Relaxed surfaces of YSnAg2Te4 (R-3m)

Miller indices refer to the conventional cell with roughly a = 4.3 Å, c = 42.6 Å. A slab's termination, or an adsorbate's site, needn't be the most stable one. Unless it was free, the lattice is the bulk crystal's, which may come from another functional.

A (01-18) slab (6 Ag, 3 Sn, 12 Te and 3 Y atoms), relaxed in RPBE:
24
Lattice="4.4111 0 0 0 17.56 0 0 0 21.6583" pbc="T T F"
Te 2.206 1.964 7.657
Ag 0 8.273 7.651
Te 2.206 11.226 7.697
Sn 0 4.215 7.758
Te 2.206 15.484 7.767
Ag 0 0.023 7.877
Te 2.206 6.456 7.852
Y 0 13.338 8.142
Te 0 8.759 10.561
Te 0 4.288 10.704
Ag 2.206 15.307 10.718
Sn 2.206 2.132 10.829
Y 2.206 10.912 10.829
Ag 2.206 6.516 10.94
Te 0 17.535 10.955
Te 0 13.064 11.097
Y 0 8.485 13.516
Ag 0 4.241 13.781
Te 2.206 15.367 13.807
Sn 0 0.048 13.9
Te 2.206 6.339 13.891
Te 2.206 2.299 14.001
Te 2.206 10.597 13.961
Ag 0 13.55 14.008

A (01-18) slab with H added as an adsorbate (12 Ag, 1 H, 6 Sn, 24 Te and 6 Y atoms), relaxed in RPBE with the first 32 atoms held:
49
Lattice="8.8222 0 0 0 17.56 0 0 0 21.6583" pbc="T T F"
Te 2.206 1.964 6.407
Te 6.617 1.964 6.407
Ag 0 8.273 6.401
Ag 4.411 8.273 6.401
Te 2.206 11.226 6.447
Te 6.617 11.226 6.447
Sn 0 4.215 6.508
Sn 4.411 4.215 6.508
Te 2.206 15.484 6.517
Te 6.617 15.484 6.517
Ag 0 0.023 6.627
Ag 4.411 0.023 6.627
Te 2.206 6.456 6.602
Te 6.617 6.456 6.602
Y 0 13.338 6.892
Y 4.411 13.338 6.892
Te 0 8.759 9.311
Te 4.411 8.759 9.311
Te 0 4.288 9.454
Te 4.411 4.288 9.454
Ag 2.206 15.307 9.468
Ag 6.617 15.307 9.468
Sn 2.206 2.132 9.579
Sn 6.617 2.132 9.579
Y 2.206 10.912 9.579
Y 6.617 10.912 9.579
Ag 2.206 6.516 9.69
Ag 6.617 6.516 9.69
Te 0 17.535 9.705
Te 4.411 17.535 9.705
Te 0 13.064 9.847
Te 4.411 13.064 9.847
Ag 2.187 13.437 11.895
Ag 6.644 13.418 11.916
Y 8.756 8.511 12.264
Y 4.295 8.596 12.26
Ag 8.558 4.634 12.511
Ag 4.452 4.285 12.607
Sn 0.114 0.034 12.684
Te 6.724 2.431 12.749
Te 2.141 6.422 12.658
Te 6.563 10.649 12.707
Te 2.107 10.67 12.723
Sn 4.579 17.413 12.701
Te 6.448 6.541 12.792
H 1.025 3.292 12.895
Te 2.47 2.272 12.972
Te 2.283 15.645 13.495
Te 6.78 15.643 13.513

A (01-18) slab (12 Ag, 6 Sn, 24 Te and 6 Y atoms), relaxed in RPBE with the first 32 atoms held:
48
Lattice="8.8222 0 0 0 17.56 0 0 0 21.6583" pbc="T T F"
Te 2.206 1.964 6.407
Te 6.617 1.964 6.407
Ag 0 8.273 6.401
Ag 4.411 8.273 6.401
Te 2.206 11.226 6.447
Te 6.617 11.226 6.447
Sn 0 4.215 6.508
Sn 4.411 4.215 6.508
Te 2.206 15.484 6.517
Te 6.617 15.484 6.517
Ag 0 0.023 6.627
Ag 4.411 0.023 6.627
Te 2.206 6.456 6.602
Te 6.617 6.456 6.602
Y 0 13.338 6.892
Y 4.411 13.338 6.892
Te 0 8.759 9.311
Te 4.411 8.759 9.311
Te 0 4.288 9.454
Te 4.411 4.288 9.454
Ag 2.206 15.307 9.468
Ag 6.617 15.307 9.468
Sn 2.206 2.132 9.579
Sn 6.617 2.132 9.579
Y 2.206 10.912 9.579
Y 6.617 10.912 9.579
Ag 2.206 6.516 9.69
Ag 6.617 6.516 9.69
Te 0 17.535 9.705
Te 4.411 17.535 9.705
Te 0 13.064 9.847
Te 4.411 13.064 9.847
Ag 3.494 14.646 12.085
Y 0.111 8.431 12.253
Y 4.503 8.512 12.27
Te 6.361 15.379 12.42
Ag 8.724 4.258 12.536
Ag 4.235 4.094 12.579
Te 2.347 6.307 12.619
Te 6.693 6.345 12.633
Sn 4.352 0.127 12.681
Te 1.908 2.264 12.741
Te 2.283 10.523 12.677
Te 6.776 10.598 12.728
Sn 8.644 17.445 12.665
Te 6.428 2.291 12.812
Ag 8.252 13.166 12.935
Te 1.361 15.113 13.693

A (01-18) slab with CO added as an adsorbate (12 Ag, 1 C, 1 O, 6 Sn, 24 Te and 6 Y atoms), relaxed in RPBE with the first 32 atoms held:
50
Lattice="8.8222 0 0 0 17.56 0 0 0 21.6583" pbc="T T F"
Te 2.206 1.964 6.407
Te 6.617 1.964 6.407
Ag 0 8.273 6.401
Ag 4.411 8.273 6.401
Te 2.206 11.226 6.447
Te 6.617 11.226 6.447
Sn 0 4.215 6.508
Sn 4.411 4.215 6.508
Te 2.206 15.484 6.517
Te 6.617 15.484 6.517
Ag 0 0.023 6.627
Ag 4.411 0.023 6.627
Te 2.206 6.456 6.602
Te 6.617 6.456 6.602
Y 0 13.338 6.892
Y 4.411 13.338 6.892
Te 0 8.759 9.311
Te 4.411 8.759 9.311
Te 0 4.288 9.454
Te 4.411 4.288 9.454
Ag 2.206 15.307 9.468
Ag 6.617 15.307 9.468
Sn 2.206 2.132 9.579
Sn 6.617 2.132 9.579
Y 2.206 10.912 9.579
Y 6.617 10.912 9.579
Ag 2.206 6.516 9.69
Ag 6.617 6.516 9.69
Te 0 17.535 9.705
Te 4.411 17.535 9.705
Te 0 13.064 9.847
Te 4.411 13.064 9.847
Ag 7.915 14.616 12.086
Y 4.513 8.424 12.25
Y 0.087 8.495 12.329
Te 1.959 15.39 12.42
Ag 4.328 4.257 12.543
Ag 8.663 4.115 12.579
Te 2.281 6.333 12.643
Te 6.74 6.304 12.639
Sn 8.782 0.13 12.685
Te 6.335 2.266 12.741
Te 6.659 10.544 12.68
Te 2.385 10.622 12.723
Sn 4.259 17.456 12.661
Te 2.034 2.294 12.805
Ag 3.865 13.189 12.954
Te 5.797 15.124 13.704
C 0.035 8.896 14.882
O 8.817 9.1 16.005

A (01-18) slab with CO added as an adsorbate (12 Ag, 1 C, 1 O, 6 Sn, 24 Te and 6 Y atoms), relaxed in RPBE with the first 32 atoms held:
50
Lattice="8.8222 0 0 0 17.56 0 0 0 21.6583" pbc="T T F"
Te 2.206 1.964 6.407
Te 6.617 1.964 6.407
Ag 0 8.273 6.401
Ag 4.411 8.273 6.401
Te 2.206 11.226 6.447
Te 6.617 11.226 6.447
Sn 0 4.215 6.508
Sn 4.411 4.215 6.508
Te 2.206 15.484 6.517
Te 6.617 15.484 6.517
Ag 0 0.023 6.627
Ag 4.411 0.023 6.627
Te 2.206 6.456 6.602
Te 6.617 6.456 6.602
Y 0 13.338 6.892
Y 4.411 13.338 6.892
Te 0 8.759 9.311
Te 4.411 8.759 9.311
Te 0 4.288 9.454
Te 4.411 4.288 9.454
Ag 2.206 15.307 9.468
Ag 6.617 15.307 9.468
Sn 2.206 2.132 9.579
Sn 6.617 2.132 9.579
Y 2.206 10.912 9.579
Y 6.617 10.912 9.579
Ag 2.206 6.516 9.69
Ag 6.617 6.516 9.69
Te 0 17.535 9.705
Te 4.411 17.535 9.705
Te 0 13.064 9.847
Te 4.411 13.064 9.847
Ag 2.206 13.433 11.934
Ag 6.615 13.433 11.933
Y 0 8.485 12.315
Y 4.411 8.495 12.251
Ag 0 4.244 12.573
Ag 4.411 4.23 12.578
Sn 0 0.016 12.678
Sn 4.411 0.018 12.679
Te 2.217 6.386 12.668
Te 6.605 6.386 12.668
Te 2.232 10.634 12.707
Te 6.59 10.634 12.707
Te 2.203 2.362 12.777
Te 6.619 2.362 12.778
Te 2.205 15.683 13.495
Te 6.617 15.682 13.495
C 8.821 8.839 14.88
O 8.821 9.005 16.009
